Relaxed structures from a DFT study of an adatom of Ti on free-standing monolayer 2H-MoSe2

They can include metastable forms and reference structures, such as a clean host or a free molecule. Learned potentials proposed many of the starting structures, and made any amorphous part.

A slab (Mo36Se72Ti), relaxed in HSE06:
109
Lattice="19.6876 0 0 -9.8438 17.05 0 0 0 19" pbc="T T F"
Se 0 1.937 7.071
Se 3.275 1.891 7.095
Se 6.562 1.89 7.09
Se 9.845 1.89 7.09
Se 13.132 1.891 7.095
Se 16.407 1.937 7.071
Se -1.64 4.744 7.096
Se 1.65 4.735 7.095
Se 4.924 4.738 7.087
Se 8.203 4.738 7.087
Se 11.483 4.738 7.087
Se 14.757 4.735 7.095
Se -3.284 7.582 7.093
Se 0.004 7.582 7.093
Se 3.287 7.587 7.093
Se 6.566 7.586 7.098
Se 9.841 7.586 7.098
Se 13.12 7.587 7.093
Se -4.929 10.425 7.104
Se -1.64 10.421 7.096
Se 1.648 10.425 7.104
Se 4.935 10.439 7.118
Se 8.203 10.435 7.124
Se 11.472 10.439 7.118
Se -6.577 13.26 7.122
Se -3.284 13.259 7.099
Se 0.003 13.26 7.099
Se 3.296 13.26 7.122
Se -8.19 16.056 7.093
Se -4.922 16.095 7.1
Se -1.64 16.1 7.095
Se 1.641 16.095 7.1
Se 4.909 16.056 7.093
Se 6.64 13.319 7.247
Se 9.767 13.319 7.247
Se 8.203 16.069 7.195
Mo 0.03 0.059 8.695
Mo 16.377 0.058 8.695
Mo 1.647 2.843 8.748
Mo 4.923 2.843 8.739
Mo 8.203 2.842 8.736
Mo 11.484 2.843 8.738
Mo 14.759 2.843 8.748
Mo -1.64 2.861 8.747
Mo -3.284 5.687 8.743
Mo 0.004 5.687 8.743
Mo 3.288 5.689 8.741
Mo 6.564 5.682 8.739
Mo 9.843 5.682 8.739
Mo 13.119 5.689 8.741
Mo -4.923 8.525 8.746
Mo -1.64 8.524 8.744
Mo 1.643 8.525 8.746
Mo -3.279 11.365 8.749
Mo -0.001 11.365 8.75
Mo -1.64 14.207 8.747
Mo -6.565 17.048 8.743
Mo -3.281 17.048 8.745
Mo 0 17.048 8.745
Mo 3.284 17.048 8.743
Mo 4.922 8.526 8.751
Mo 8.203 8.524 8.757
Mo 11.485 8.526 8.751
Mo 6.566 11.348 8.793
Mo 9.841 11.348 8.793
Mo -6.56 11.366 8.767
Mo 3.279 11.367 8.767
Mo -8.185 14.202 8.804
Mo -4.918 14.205 8.756
Mo 1.638 14.205 8.756
Mo 4.904 14.202 8.804
Mo 8.203 14.294 9.009
Se 3.296 1.892 10.391
Se 6.565 1.897 10.388
Se 9.842 1.897 10.388
Se 13.111 1.892 10.391
Se 1.653 4.748 10.39
Se 4.926 4.736 10.39
Se 8.203 4.734 10.388
Se 11.481 4.736 10.39
Se 14.753 4.748 10.39
Se -1.64 4.755 10.394
Se -3.282 7.579 10.394
Se 0.001 7.579 10.394
Se 3.282 7.577 10.396
Se 6.561 7.568 10.397
Se 9.846 7.568 10.397
Se 13.124 7.577 10.396
Se -4.913 10.413 10.404
Se -1.64 10.416 10.398
Se 1.632 10.413 10.404
Se 4.906 10.399 10.422
Se 8.203 10.391 10.439
Se 11.501 10.399 10.422
Se -6.531 13.253 10.43
Se -3.274 13.259 10.401
Se -0.007 13.259 10.401
Se 3.25 13.253 10.43
Se -8.236 16.126 10.402
Se -4.925 16.106 10.399
Se -1.64 16.103 10.395
Se 1.645 16.107 10.399
Se 4.955 16.126 10.402
Se 0.003 1.942 10.453
Se 16.403 1.942 10.452
Se 6.475 13.2 10.477
Se 9.932 13.2 10.477
Ti 8.203 17.038 10.699
Se 8.204 15.14 11.929

A slab (Mo36Se72Ti, charge -1, net moment 5 μB), relaxed in r2SCAN+rVV10:
109
Lattice="19.822 0 0 -9.911 17.1663 0 0 0 19" pbc="T T F"
Se 3.306 1.907 7.096
Se 6.604 1.907 7.086
Se 9.912 1.906 7.078
Se 13.221 1.906 7.086
Se 16.519 1.908 7.095
Se -1.65 4.759 7.098
Se 1.65 4.76 7.098
Se 4.953 4.764 7.086
Se 8.259 4.767 7.076
Se 11.565 4.767 7.076
Se 14.87 4.764 7.086
Se -3.301 7.63 7.08
Se 0 7.624 7.086
Se 3.301 7.63 7.081
Se 6.606 7.629 7.078
Se 9.911 7.63 7.076
Se 13.216 7.63 7.078
Se -4.953 10.492 7.081
Se -1.651 10.491 7.082
Se 1.651 10.491 7.081
Se 4.953 10.492 7.081
Se 8.261 10.494 7.085
Se 11.561 10.495 7.085
Se 9.911 13.35 7.096
Se -6.612 13.356 7.097
Se -3.307 13.353 7.087
Se 0.001 13.351 7.082
Se 3.308 13.354 7.087
Se 6.613 13.357 7.098
Se -4.962 16.214 7.098
Se -1.651 16.209 7.081
Se 1.653 16.21 7.081
Se 4.964 16.214 7.098
Se 0.002 1.89 7.153
Se -8.273 16.22 7.153
Se 8.275 16.221 7.153
Mo 8.263 2.862 8.735
Mo 11.561 2.862 8.735
Mo -3.306 5.731 8.742
Mo 3.306 5.73 8.742
Mo 6.61 5.723 8.735
Mo 9.912 5.721 8.731
Mo 13.213 5.724 8.735
Mo -4.954 8.584 8.735
Mo -1.651 8.586 8.739
Mo 1.65 8.586 8.739
Mo 4.954 8.583 8.735
Mo 8.259 8.579 8.735
Mo 11.563 8.58 8.735
Mo -6.601 11.438 8.742
Mo -3.3 11.443 8.739
Mo 0.001 11.444 8.738
Mo 3.3 11.444 8.739
Mo 6.601 11.438 8.742
Mo -1.649 14.302 8.74
Mo 1.651 14.303 8.74
Mo -3.293 17.164 8.743
Mo 0.001 17.164 8.736
Mo 3.296 17.163 8.743
Mo 0.001 0.001 8.814
Mo 3.328 0.027 8.766
Mo 16.496 0.027 8.765
Mo 1.689 2.867 8.765
Mo 4.958 2.862 8.751
Mo 14.867 2.862 8.75
Mo 18.136 2.865 8.766
Mo 0 5.726 8.754
Mo 9.911 11.441 8.75
Mo -4.95 14.302 8.754
Mo 4.952 14.303 8.755
Mo 8.272 14.271 8.765
Mo 11.552 14.27 8.765
Se 3.325 1.918 10.437
Se 6.618 1.909 10.399
Se 9.912 1.907 10.391
Se 13.206 1.909 10.398
Se 16.5 1.918 10.437
Se -1.664 4.788 10.409
Se 1.664 4.789 10.41
Se 4.962 4.776 10.398
Se 8.262 4.77 10.39
Se 11.562 4.77 10.39
Se 14.861 4.776 10.398
Se -3.305 7.636 10.396
Se 0 7.637 10.401
Se 3.305 7.636 10.396
Se 6.608 7.628 10.391
Se 9.911 7.626 10.39
Se 13.215 7.63 10.391
Se -4.95 10.485 10.396
Se -1.65 10.491 10.396
Se 1.651 10.491 10.397
Se 4.95 10.485 10.396
Se 8.255 10.48 10.398
Se 11.566 10.481 10.398
Se -6.594 13.33 10.41
Se -3.295 13.347 10.402
Se 0.001 13.349 10.397
Se 3.297 13.347 10.402
Se 6.596 13.331 10.409
Se 9.911 13.328 10.436
Se -4.93 16.212 10.41
Se -1.644 16.21 10.397
Se 1.646 16.21 10.397
Se 4.933 16.212 10.41
Se 0.001 2.011 10.531
Se -8.169 16.161 10.526
Se 8.172 16.161 10.528
Ti 0.003 -0.001 11.924

A slab (Mo36Se72Ti, charge -1, net moment 1 μB), relaxed in r2SCAN+rVV10:
109
Lattice="19.822 0 0 -9.911 17.1663 0 0 0 19" pbc="T T F"
Se 3.293 1.9 7.314
Se 6.603 1.897 7.275
Se 9.915 1.897 7.275
Se 13.226 1.899 7.313
Se 1.64 4.761 7.314
Se 4.951 4.765 7.267
Se 8.26 4.763 7.257
Se 11.569 4.765 7.266
Se 14.881 4.76 7.314
Se -3.294 7.611 7.298
Se -0.008 7.611 7.299
Se 3.293 7.63 7.275
Se 6.604 7.632 7.257
Se 9.916 7.632 7.257
Se 13.226 7.63 7.275
Se -4.951 10.492 7.284
Se -1.652 10.484 7.291
Se 1.648 10.492 7.285
Se 4.949 10.499 7.275
Se 8.26 10.497 7.266
Se 11.57 10.499 7.275
Se -6.617 13.368 7.298
Se -3.308 13.354 7.291
Se 0.005 13.354 7.291
Se 3.314 13.367 7.298
Se 6.607 13.366 7.313
Se 9.912 13.367 7.314
Se -4.974 16.214 7.298
Se -1.652 16.208 7.285
Se 1.671 16.213 7.298
Se 0.002 1.908 7.395
Se 16.518 1.906 7.395
Se -1.65 4.685 7.399
Se 8.259 16.211 7.394
Se -8.329 16.255 7.397
Se 5.026 16.254 7.397
Mo 4.97 2.868 8.939
Mo 8.26 2.859 8.921
Mo 11.55 2.868 8.938
Mo 3.317 5.729 8.939
Mo 6.611 5.723 8.914
Mo 9.909 5.723 8.913
Mo 13.203 5.729 8.938
Mo -4.95 8.585 8.942
Mo 1.647 8.586 8.943
Mo 4.954 8.584 8.921
Mo 8.26 8.58 8.913
Mo 11.565 8.584 8.92
Mo -6.602 11.447 8.942
Mo -3.303 11.444 8.944
Mo -0.001 11.444 8.944
Mo 3.299 11.447 8.942
Mo 6.607 11.429 8.938
Mo 9.912 11.429 8.938
Mo -1.652 14.304 8.944
Mo -3.303 17.16 8.943
Mo 0 17.16 8.942
Mo 3.326 0.008 8.983
Mo 13.193 0.008 8.982
Mo 1.699 2.886 8.998
Mo 14.82 2.884 8.998
Mo 0.018 5.735 8.984
Mo 16.503 5.735 8.983
Mo -1.652 8.581 8.955
Mo -4.956 14.305 8.955
Mo 1.653 14.305 8.955
Mo 4.951 14.283 8.982
Mo 8.258 14.253 8.999
Mo 11.567 14.285 8.982
Mo 16.614 0.053 9.062
Mo 19.728 0.053 9.062
Mo 18.171 2.751 9.063
Se 3.37 1.917 10.631
Se 6.623 1.911 10.588
Se 9.896 1.911 10.587
Se 13.148 1.916 10.63
Se -1.651 4.762 10.629
Se 1.693 4.819 10.63
Se 4.978 4.781 10.589
Se 8.26 4.772 10.57
Se 11.542 4.78 10.588
Se 14.827 4.819 10.629
Se -3.306 7.649 10.622
Se 0.003 7.65 10.623
Se 3.315 7.641 10.588
Se 6.611 7.628 10.57
Se 9.909 7.628 10.569
Se 13.205 7.64 10.587
Se -4.954 10.491 10.599
Se -1.652 10.494 10.603
Se 1.651 10.491 10.6
Se 4.951 10.475 10.588
Se 8.26 10.466 10.588
Se 11.568 10.475 10.587
Se -6.591 13.339 10.622
Se -3.299 13.349 10.603
Se -0.004 13.349 10.603
Se 3.287 13.339 10.622
Se 6.581 13.29 10.629
Se 9.937 13.291 10.629
Se -8.263 16.216 10.628
Se -4.935 16.204 10.623
Se -1.651 16.211 10.6
Se 1.632 16.204 10.622
Se 4.959 16.215 10.627
Se 0.226 2.034 10.905
Se 16.295 2.033 10.903
Se 8.258 15.953 10.906
Ti 18.171 0.952 11.743

A slab (Mo36Se72Ti, charge -1, net moment 3 μB), relaxed in r2SCAN+rVV10:
109
Lattice="19.822 0 0 -9.911 17.1663 0 0 0 19" pbc="T T F"
Se 6.597 1.907 7.039
Se 9.907 1.906 7.023
Se 13.213 1.906 7.026
Se 16.512 1.905 7.032
Se -1.652 4.766 7.029
Se 1.654 4.755 7.05
Se 4.952 4.76 7.039
Se 8.253 4.765 7.024
Se 11.558 4.765 7.015
Se 14.864 4.765 7.018
Se -3.302 7.63 7.012
Se 0.005 7.624 7.025
Se 3.305 7.627 7.028
Se 6.604 7.625 7.023
Se 9.907 7.627 7.015
Se 13.212 7.628 7.009
Se -4.952 10.49 7.012
Se -1.648 10.493 7.017
Se 1.657 10.491 7.024
Se 4.959 10.493 7.028
Se 8.257 10.49 7.027
Se 11.559 10.489 7.018
Se 9.905 13.347 7.033
Se -6.607 13.351 7.027
Se -3.305 13.357 7.025
Se 0.005 13.355 7.024
Se 3.315 13.358 7.034
Se 6.62 13.362 7.048
Se -1.654 16.215 7.029
Se 1.655 16.212 7.028
Se 4.97 16.218 7.046
Se 0.002 1.895 7.09
Se 3.295 1.904 7.066
Se -8.27 16.217 7.093
Se -4.967 16.221 7.052
Se 8.286 16.231 7.102
Mo 3.314 0.008 8.732
Mo 6.614 0.001 8.693
Mo 9.913 0.003 8.681
Mo 13.211 0.004 8.687
Mo 16.505 0.032 8.711
Mo 1.663 2.869 8.731
Mo 4.955 2.861 8.706
Mo 8.26 2.86 8.684
Mo 11.558 2.862 8.676
Mo 14.86 2.865 8.683
Mo 18.135 2.87 8.693
Mo -3.31 5.729 8.672
Mo -0.002 5.725 8.691
Mo 3.308 5.729 8.692
Mo 6.608 5.723 8.683
Mo 9.91 5.721 8.672
Mo 13.209 5.725 8.667
Mo -1.651 8.583 8.671
Mo 1.653 8.584 8.68
Mo 4.958 8.582 8.681
Mo 8.258 8.577 8.676
Mo 11.563 8.577 8.667
Mo 14.864 8.581 8.665
Mo -6.603 11.434 8.672
Mo -3.301 11.443 8.672
Mo 0.003 11.445 8.676
Mo 3.305 11.447 8.683
Mo 6.608 11.441 8.687
Mo 9.912 11.436 8.684
Mo -4.953 14.299 8.692
Mo -1.649 14.303 8.68
Mo 1.655 14.305 8.683
Mo 4.96 14.308 8.7
Mo 8.282 14.283 8.713
Mo 11.558 14.262 8.691
Mo 0.022 0.015 8.768
Se 6.619 1.908 10.349
Se 9.914 1.909 10.336
Se 13.204 1.916 10.337
Se -1.67 4.794 10.341
Se 4.963 4.779 10.349
Se 8.263 4.771 10.334
Se 11.561 4.771 10.327
Se 14.857 4.78 10.328
Se -3.309 7.635 10.324
Se -0.003 7.639 10.336
Se 3.305 7.641 10.34
Se 6.61 7.63 10.336
Se 9.914 7.626 10.326
Se 13.214 7.629 10.322
Se -4.95 10.482 10.324
Se -1.652 10.49 10.327
Se 1.651 10.492 10.334
Se 4.955 10.487 10.338
Se 8.261 10.478 10.336
Se 11.568 10.475 10.328
Se -6.593 13.321 10.342
Se -3.296 13.341 10.336
Se 0.002 13.349 10.335
Se 3.301 13.35 10.343
Se -1.642 16.209 10.339
Se 1.649 16.212 10.338
Se 3.319 1.919 10.387
Se 16.492 1.931 10.368
Se -0.023 2.009 10.423
Se 1.658 4.801 10.359
Se 6.605 13.336 10.353
Se 9.921 13.316 10.367
Se -8.185 16.139 10.422
Se -4.925 16.2 10.358
Se 4.94 16.218 10.353
Se 8.227 16.197 10.408
Ti 0.079 0.047 11.991

A slab (Mo36Se72Ti, charge -1, net moment 5 μB), relaxed in r2SCAN+rVV10:
109
Lattice="19.822 0 0 -9.911 17.1663 0 0 0 19" pbc="T T F"
Se 8.259 4.763 7.144
Se 6.603 7.632 7.145
Se 9.916 7.632 7.145
Se 3.3 1.892 7.211
Se 6.606 1.894 7.168
Se 9.911 1.893 7.169
Se 13.213 1.895 7.205
Se 1.637 4.768 7.209
Se 4.948 4.762 7.162
Se 11.569 4.765 7.165
Se 14.877 4.777 7.205
Se -3.292 7.61 7.213
Se -0.011 7.605 7.213
Se 3.293 7.632 7.169
Se 13.227 7.638 7.169
Se -4.948 10.495 7.186
Se -1.65 10.485 7.195
Se 1.647 10.493 7.187
Se 4.948 10.499 7.169
Se 8.262 10.5 7.163
Se 11.574 10.498 7.168
Se -6.616 13.37 7.211
Se -3.307 13.353 7.195
Se 0.006 13.353 7.195
Se 3.32 13.373 7.213
Se 6.601 13.364 7.21
Se 9.923 13.362 7.211
Se -4.976 16.211 7.211
Se -1.652 16.204 7.186
Se 1.675 16.213 7.214
Se -1.655 4.699 7.315
Se -8.311 16.242 7.309
Se 5.014 16.25 7.315
Se -0.019 1.888 7.354
Se 16.536 1.898 7.374
Se 8.266 16.238 7.356
Mo 4.976 2.862 8.832
Mo 8.258 2.863 8.812
Mo 11.543 2.86 8.832
Mo 3.315 5.733 8.832
Mo 6.612 5.724 8.801
Mo 9.904 5.726 8.801
Mo 13.206 5.741 8.832
Mo -4.953 8.59 8.842
Mo 1.654 8.585 8.841
Mo 4.957 8.582 8.812
Mo 8.26 8.578 8.801
Mo 11.561 8.584 8.812
Mo -6.604 11.443 8.842
Mo -3.3 11.445 8.848
Mo -0.001 11.445 8.848
Mo 3.303 11.441 8.842
Mo 6.604 11.429 8.833
Mo 9.922 11.426 8.833
Mo -1.651 14.302 8.848
Mo -3.301 17.165 8.842
Mo -0.004 17.162 8.842
Mo 3.319 0.001 8.899
Mo 13.195 0.018 8.901
Mo 1.712 2.895 8.88
Mo 14.776 2.915 8.881
Mo 0.016 5.725 8.899
Mo 16.493 5.731 8.9
Mo -1.65 8.589 8.863
Mo 8.262 14.234 8.882
Mo -4.95 14.303 8.862
Mo 1.648 14.301 8.863
Mo 4.962 14.29 8.9
Mo 11.569 14.291 8.9
Mo 16.552 -0.001 9.042
Mo 19.814 0.005 9.038
Mo -1.632 2.831 9.042
Se 3.376 1.927 10.53
Se 6.627 1.916 10.484
Se 9.889 1.914 10.484
Se 13.136 1.932 10.538
Se 1.707 4.816 10.534
Se 4.981 4.781 10.474
Se 8.259 4.776 10.459
Se 11.536 4.784 10.472
Se 14.806 4.826 10.538
Se 3.322 7.64 10.483
Se 6.614 7.625 10.459
Se 9.904 7.626 10.459
Se 13.198 7.645 10.484
Se -3.314 7.658 10.523
Se 0.012 7.653 10.522
Se -4.955 10.491 10.5
Se -1.65 10.499 10.51
Se 1.654 10.489 10.498
Se 4.956 10.469 10.484
Se 8.262 10.461 10.474
Se 11.566 10.469 10.485
Se -6.585 13.328 10.524
Se -3.295 13.347 10.51
Se -0.007 13.346 10.51
Se 3.289 13.329 10.522
Se 6.595 13.28 10.534
Se 9.931 13.278 10.532
Se -4.923 16.206 10.524
Se -1.652 16.213 10.499
Se 1.622 16.208 10.523
Se -1.653 4.827 10.59
Se -8.201 16.179 10.593
Se 4.904 16.184 10.591
Se 0.186 1.999 10.729
Se 16.328 2.017 10.704
Se 8.271 16.005 10.726
Ti 18.149 0.965 11.856

A slab (Mo36Se72Ti, charge -2, net moment 2 μB), relaxed in r2SCAN+rVV10:
109
Lattice="19.822 0 0 -9.911 17.1663 0 0 0 19" pbc="T T F"
Se 6.603 1.893 7.241
Se 9.916 1.893 7.241
Se 4.948 4.764 7.233
Se 8.26 4.763 7.218
Se 11.572 4.763 7.233
Se 3.291 7.632 7.246
Se 6.603 7.633 7.222
Se 9.917 7.633 7.222
Se 13.228 7.632 7.246
Se 4.95 10.503 7.246
Se 8.259 10.501 7.237
Se 11.569 10.503 7.246
Se 3.284 1.898 7.29
Se 13.234 1.897 7.289
Se 1.638 4.767 7.278
Se 14.882 4.767 7.278
Se -3.29 7.608 7.275
Se -0.012 7.608 7.275
Se -4.95 10.494 7.258
Se -1.652 10.486 7.264
Se 1.647 10.493 7.258
Se -6.62 13.37 7.276
Se -3.31 13.354 7.264
Se 0.005 13.354 7.264
Se 3.315 13.369 7.276
Se 6.611 13.37 7.295
Se 9.906 13.372 7.297
Se -4.978 16.212 7.27
Se -1.652 16.205 7.254
Se 1.674 16.211 7.269
Se -0.004 1.907 7.372
Se 16.52 1.907 7.367
Se -1.651 4.67 7.392
Se 8.258 16.221 7.39
Se -8.341 16.257 7.389
Se 5.037 16.255 7.389
Mo 4.971 2.866 8.903
Mo 8.259 2.863 8.883
Mo 11.548 2.865 8.903
Mo 3.314 5.728 8.906
Mo 6.613 5.723 8.876
Mo 9.907 5.722 8.876
Mo 13.206 5.728 8.906
Mo -4.947 8.586 8.914
Mo -1.652 8.588 8.93
Mo 1.644 8.586 8.914
Mo 4.956 8.586 8.887
Mo 8.26 8.579 8.878
Mo 11.563 8.587 8.887
Mo -6.603 11.446 8.915
Mo -3.301 11.446 8.917
Mo -0.003 11.445 8.917
Mo 3.299 11.446 8.915
Mo 6.607 11.427 8.912
Mo 9.912 11.428 8.912
Mo -4.954 14.309 8.93
Mo -1.652 14.302 8.915
Mo 1.649 14.308 8.929
Mo -3.305 17.156 8.911
Mo 0.002 17.156 8.91
Mo 3.327 0.002 8.96
Mo 13.191 0 8.959
Mo 1.691 2.908 8.963
Mo 14.829 2.906 8.961
Mo 0.031 5.732 8.959
Mo 16.491 5.732 8.958
Mo 4.954 14.276 8.964
Mo 8.256 14.255 8.985
Mo 11.565 14.278 8.965
Mo 16.614 0.073 9.06
Mo 19.724 0.07 9.059
Mo 18.166 2.717 9.063
Se 8.26 4.773 10.533
Se 11.54 4.778 10.55
Se 6.612 7.624 10.534
Se 9.907 7.624 10.534
Se 3.365 1.921 10.594
Se 6.623 1.911 10.552
Se 9.896 1.911 10.552
Se 13.154 1.919 10.593
Se -1.651 4.76 10.607
Se 1.699 4.823 10.609
Se 4.98 4.779 10.55
Se 14.822 4.822 10.608
Se -3.306 7.647 10.595
Se 0.003 7.648 10.595
Se 3.316 7.641 10.554
Se 13.203 7.64 10.554
Se -4.953 10.49 10.57
Se -1.652 10.498 10.578
Se 1.65 10.49 10.571
Se 4.951 10.473 10.559
Se 8.26 10.46 10.558
Se 11.568 10.473 10.559
Se -6.587 13.336 10.598
Se -3.298 13.349 10.576
Se -0.006 13.349 10.576
Se 3.282 13.336 10.597
Se 6.581 13.284 10.612
Se 9.936 13.286 10.61
Se -8.259 16.214 10.61
Se -4.932 16.205 10.597
Se -1.651 16.212 10.568
Se 1.629 16.205 10.597
Se 4.955 16.213 10.609
Se 0.222 2.023 10.894
Se 16.3 2.02 10.897
Se 8.258 15.944 10.921
Ti 18.175 0.943 11.782

A slab (Mo36Se72Ti, charge -2, net moment 4 μB), relaxed in r2SCAN+rVV10:
109
Lattice="19.822 0 0 -9.911 17.1663 0 0 0 19" pbc="T T F"
Se 6.601 1.892 7.205
Se 9.912 1.89 7.209
Se 13.217 1.889 7.243
Se 1.637 4.766 7.245
Se 4.947 4.761 7.194
Se 8.26 4.76 7.183
Se 11.573 4.761 7.207
Se 14.881 4.777 7.247
Se -3.291 7.616 7.243
Se -0.013 7.605 7.244
Se 3.292 7.631 7.202
Se 6.603 7.63 7.181
Se 9.918 7.63 7.182
Se 13.231 7.638 7.209
Se -4.946 10.496 7.222
Se -1.65 10.487 7.23
Se 1.647 10.494 7.221
Se 4.95 10.501 7.204
Se 8.263 10.498 7.198
Se 11.578 10.499 7.208
Se -6.614 13.367 7.239
Se -3.309 13.355 7.232
Se 0.005 13.354 7.23
Se 3.323 13.377 7.249
Se 6.607 13.37 7.246
Se 9.922 13.359 7.25
Se -4.985 16.211 7.242
Se -1.655 16.204 7.223
Se 0.009 1.911 7.317
Se 3.286 1.894 7.255
Se 1.676 16.212 7.252
Se 16.549 1.904 7.435
Se -1.659 4.683 7.365
Se -8.349 16.248 7.371
Se 8.273 16.234 7.392
Se 5.027 16.258 7.36
Mo 8.254 2.859 8.849
Mo 6.611 5.721 8.836
Mo 9.905 5.725 8.839
Mo 4.955 8.582 8.845
Mo 8.261 8.575 8.837
Mo 3.318 0.001 8.932
Mo 13.193 0.018 8.94
Mo 1.678 2.895 8.923
Mo 4.973 2.866 8.867
Mo 11.548 2.852 8.873
Mo 14.757 2.921 8.929
Mo 0.023 5.727 8.93
Mo 3.318 5.732 8.867
Mo 13.21 5.742 8.872
Mo 16.485 5.752 8.936
Mo -4.945 8.593 8.88
Mo -1.652 8.589 8.897
Mo 1.653 8.584 8.874
Mo 11.562 8.583 8.85
Mo -6.595 11.449 8.88
Mo -3.299 11.446 8.884
Mo 0 11.447 8.882
Mo 3.304 11.443 8.875
Mo 6.606 11.432 8.867
Mo 9.92 11.423 8.87
Mo 8.267 14.225 8.923
Mo -4.957 14.303 8.898
Mo -1.651 14.301 8.883
Mo 1.646 14.3 8.898
Mo 4.967 14.288 8.936
Mo 11.575 14.259 8.935
Mo -3.308 17.16 8.877
Mo -0.007 17.158 8.88
Mo -0.066 0.119 9.058
Mo -1.543 2.776 9.074
Mo 6.669 17.159 9.085
Se 6.62 1.912 10.519
Se 9.887 1.911 10.521
Se 4.979 4.78 10.511
Se 8.257 4.773 10.495
Se 11.538 4.782 10.51
Se 3.32 7.64 10.517
Se 6.612 7.624 10.492
Se 9.905 7.625 10.496
Se 13.201 7.648 10.521
Se -4.952 10.493 10.538
Se -1.648 10.5 10.544
Se 1.655 10.489 10.531
Se 4.956 10.471 10.516
Se 8.261 10.459 10.511
Se 11.57 10.47 10.52
Se -3.297 13.349 10.544
Se -0.007 13.345 10.545
Se -1.657 16.211 10.535
Se 3.366 1.924 10.559
Se 13.134 1.923 10.587
Se -1.652 4.805 10.606
Se 1.705 4.824 10.573
Se 14.812 4.834 10.579
Se 0.011 7.65 10.556
Se -3.308 7.665 10.567
Se -6.581 13.329 10.57
Se 3.292 13.331 10.557
Se 6.597 13.28 10.574
Se 9.934 13.274 10.57
Se -8.248 16.2 10.59
Se -4.935 16.205 10.561
Se 1.621 16.203 10.561
Se 4.914 16.19 10.624
Se 16.335 2.033 10.758
Se 8.248 15.965 10.838
Se 0.215 2.035 10.871
Ti 18.151 0.947 11.819

A slab (Mo36Se72Ti, charge -2, net moment 6 μB), relaxed in r2SCAN+rVV10:
109
Lattice="19.822 0 0 -9.911 17.1663 0 0 0 19" pbc="T T F"
Se 3.302 1.893 7.227
Se 6.608 1.893 7.184
Se 9.914 1.893 7.185
Se 13.217 1.893 7.224
Se 1.64 4.773 7.227
Se 4.949 4.764 7.181
Se 8.261 4.763 7.16
Se 11.574 4.764 7.183
Se 14.882 4.776 7.227
Se -3.289 7.61 7.231
Se -0.011 7.608 7.231
Se 3.292 7.636 7.184
Se 6.604 7.633 7.16
Se 9.918 7.633 7.159
Se 13.23 7.638 7.186
Se -4.945 10.496 7.205
Se -1.649 10.487 7.213
Se 1.646 10.495 7.204
Se 4.945 10.499 7.185
Se 8.261 10.501 7.183
Se 11.578 10.499 7.186
Se -6.616 13.373 7.231
Se -3.305 13.355 7.213
Se 0.006 13.354 7.212
Se 3.318 13.374 7.232
Se 6.596 13.36 7.224
Se 9.927 13.36 7.227
Se -4.979 16.213 7.232
Se -1.65 16.205 7.204
Se 1.679 16.213 7.232
Se -1.652 4.699 7.341
Se -8.319 16.247 7.342
Se 5.024 16.251 7.343
Se -0.013 1.9 7.38
Se 16.538 1.905 7.393
Se 8.267 16.23 7.394
Mo 4.977 2.859 8.848
Mo 8.26 2.862 8.826
Mo 11.546 2.857 8.849
Mo 3.314 5.741 8.848
Mo 6.616 5.727 8.815
Mo 9.906 5.728 8.815
Mo 13.209 5.742 8.848
Mo 4.957 8.582 8.826
Mo 8.262 8.575 8.815
Mo 11.563 8.582 8.827
Mo 6.596 11.431 8.849
Mo 9.926 11.429 8.848
Mo 3.325 0.015 8.919
Mo 6.611 -0.002 8.858
Mo 13.196 0.019 8.919
Mo 1.73 2.905 8.9
Mo 14.776 2.911 8.902
Mo 0.025 5.733 8.919
Mo 16.495 5.738 8.92
Mo -4.949 8.588 8.858
Mo -1.651 8.591 8.88
Mo 1.653 8.586 8.858
Mo -6.6 11.446 8.859
Mo -3.296 11.448 8.864
Mo -0.003 11.449 8.864
Mo 3.302 11.444 8.858
Mo 8.258 14.2 8.902
Mo -4.947 14.301 8.88
Mo -1.649 14.3 8.864
Mo 1.646 14.301 8.879
Mo 4.963 14.278 8.919
Mo 11.565 14.276 8.92
Mo 0 17.164 8.858
Mo 16.557 0.023 9.069
Mo 19.801 0.032 9.069
Mo 18.187 2.826 9.069
Se 6.63 1.916 10.498
Se 9.89 1.915 10.498
Se 4.984 4.784 10.485
Se 8.261 4.776 10.471
Se 11.538 4.784 10.485
Se 3.323 7.644 10.498
Se 6.616 7.626 10.471
Se 9.906 7.626 10.472
Se 13.199 7.646 10.498
Se -3.311 7.662 10.541
Se 0.012 7.659 10.539
Se -4.952 10.492 10.514
Se -1.649 10.502 10.526
Se 1.654 10.491 10.513
Se 4.953 10.468 10.498
Se 8.261 10.46 10.485
Se 11.57 10.468 10.498
Se -6.583 13.328 10.541
Se -3.292 13.348 10.526
Se -0.007 13.347 10.526
Se 3.286 13.329 10.538
Se -4.923 16.208 10.539
Se -1.65 16.214 10.513
Se 1.624 16.207 10.538
Se 3.383 1.931 10.552
Se 13.136 1.929 10.557
Se -1.651 4.832 10.608
Se 1.713 4.824 10.552
Se 14.809 4.828 10.554
Se 6.587 13.271 10.557
Se 9.934 13.271 10.554
Se -8.204 16.181 10.608
Se 4.908 16.185 10.606
Se 16.329 2.025 10.737
Se 8.267 15.988 10.737
Se 0.195 2.02 10.752
Ti 18.165 0.95 11.841
